Relaxed point defects in CdGe2O5 (Pbam)

Each is one defect in a periodic cell, named by the atoms that it adds and removes. Nearby atoms may have rearranged, and its site needn't be the most stable one. Unless it was free, the lattice is the bulk crystal's, which may come from another functional.

Ge in place of one Cd atom (Cd15Ge33O80, charge +2), loosely relaxed in r2SCAN:
128
Lattice="0 0 11.4309 -7.3475 -8.1834 5.7155 7.3475 -8.1834 5.7155" pbc="T T T"
O -1.136 -3.544 2.869
Ge 0.855 -1.205 2.854
O -3.657 -4.192 4.077
O -0.693 -5.832 4.237
O 0.819 -2.382 4.244
Ge 0.058 -4.104 4.301
O -2.559 -7.655 5.714
O 4.826 -7.708 5.713
Ge -6.032 -6.952 5.716
Cd 0.997 -6.894 5.713
Cd -2.545 -5.411 5.714
Cd 4.509 -5.392 5.713
O 1.209 -4.579 5.713
O -1.104 -3.623 5.712
Cd -0.997 -1.349 5.713
O -2.896 -9.848 7.146
Ge -3.659 -8.176 7.134
Ge 3.672 -8.196 7.126
O -4.643 -6.552 7.091
Ge 0.058 -4.103 7.124
O 4.509 -9.895 7.191
O 2.863 -6.481 7.202
O -0.695 -5.831 7.189
O 0.815 -2.38 7.182
O -3.658 -4.19 7.349
O -0.018 -8.293 7.396
O -1.081 -11.498 8.537
O 4.826 -7.621 8.548
O -2.579 -7.466 8.54
Ge -4.549 -5.312 8.537
Ge 4.495 -11.107 8.572
Ge -2.844 -11.037 8.563
Ge 0.855 -9.489 8.601
O -4.783 -8.829 8.554
O 2.55 -8.802 8.58
Ge -0.78 -7.041 8.574
Ge 2.876 -5.276 8.587
O 1.171 -4.605 8.612
O -1.136 -3.545 8.557
Ge 0.853 -1.202 8.572
O 7.259 -8.21 9.556
O -3.716 -12.192 9.746
O -3.704 -4.129 9.736
O -1.21 -13.757 9.841
O -0.002 -8.291 9.776
O -2.822 -9.796 9.928
O -4.589 -6.533 9.885
Ge -0.078 -12.313 10.006
O 0.957 -10.747 9.973
O 4.472 -9.926 9.964
Ge -3.693 -8.154 10.021
Ge 3.692 -8.2 10.016
O 2.884 -6.498 9.958
O -0.729 -5.837 9.962
Ge -0.028 -4.091 10.02
O 0.648 -2.265 9.996
O 0.937 -13.252 11.428
O -1.094 -11.701 11.428
Cd 2.744 -10.967 11.429
Cd -4.667 -10.916 11.428
Cd -1.018 -9.478 11.43
O -4.859 -8.654 11.429
O 2.539 -8.674 11.429
O 4.866 -7.733 11.429
O -2.571 -7.615 11.429
Cd 1.021 -6.859 11.429
Cd -2.678 -5.391 11.43
Cd 4.681 -5.435 11.428
O 1.16 -4.492 11.429
O -1.189 -3.633 11.428
Cd -0.999 -1.251 11.429
Ge -3.694 -8.154 12.837
Ge 3.692 -8.2 12.841
Ge -0.029 -4.092 12.836
O 0.266 -15.919 12.856
Ge -0.078 -12.314 12.85
O 0.953 -10.745 12.884
O 4.474 -9.925 12.894
O -2.821 -9.795 12.931
O 2.886 -6.497 12.898
O -0.733 -5.835 12.895
O 0.648 -2.267 12.861
O -1.21 -13.757 13.016
O -4.588 -6.532 12.971
O -3.717 -12.192 13.11
O 0.001 -8.286 13.082
O -3.706 -4.127 13.122
O 7.263 -8.203 13.298
Ge -0.846 -15.056 14.196
O 1.043 -13.03 14.242
O 1.172 -4.606 14.244
O -1.081 -11.501 14.32
Ge 4.494 -11.107 14.286
Ge -2.844 -11.038 14.294
Ge 0.855 -9.489 14.257
O -4.784 -8.829 14.303
O 2.55 -8.803 14.277
O 4.828 -7.623 14.31
O -2.58 -7.465 14.319
Ge -0.781 -7.04 14.283
Ge -4.55 -5.312 14.319
Ge 2.877 -5.276 14.268
O -3.624 -12.27 15.493
O -0.022 -8.296 15.461
O 0.958 -10.678 15.638
O -0.816 -13.971 15.685
Ge 0.023 -12.285 15.747
O -2.896 -9.85 15.712
O 4.507 -9.897 15.668
Ge -3.658 -8.177 15.724
Ge 3.673 -8.196 15.732
O 2.863 -6.482 15.652
O -4.649 -6.555 15.766
Cd 0.918 -15.067 17.143
O 1.163 -12.821 17.145
O -1.114 -11.744 17.143
Cd -4.653 -10.961 17.143
Cd 2.727 -10.964 17.144
Cd -0.98 -9.513 17.145
O 2.519 -8.673 17.144
O -4.917 -8.595 17.144
Ge 0.022 -12.285 18.541
O -0.821 -13.968 18.602
O 0.957 -10.678 18.652
O -3.624 -12.269 18.794
O 1.042 -13.032 20.046
Ge -0.846 -15.054 20.09
O 0.268 -15.918 21.432
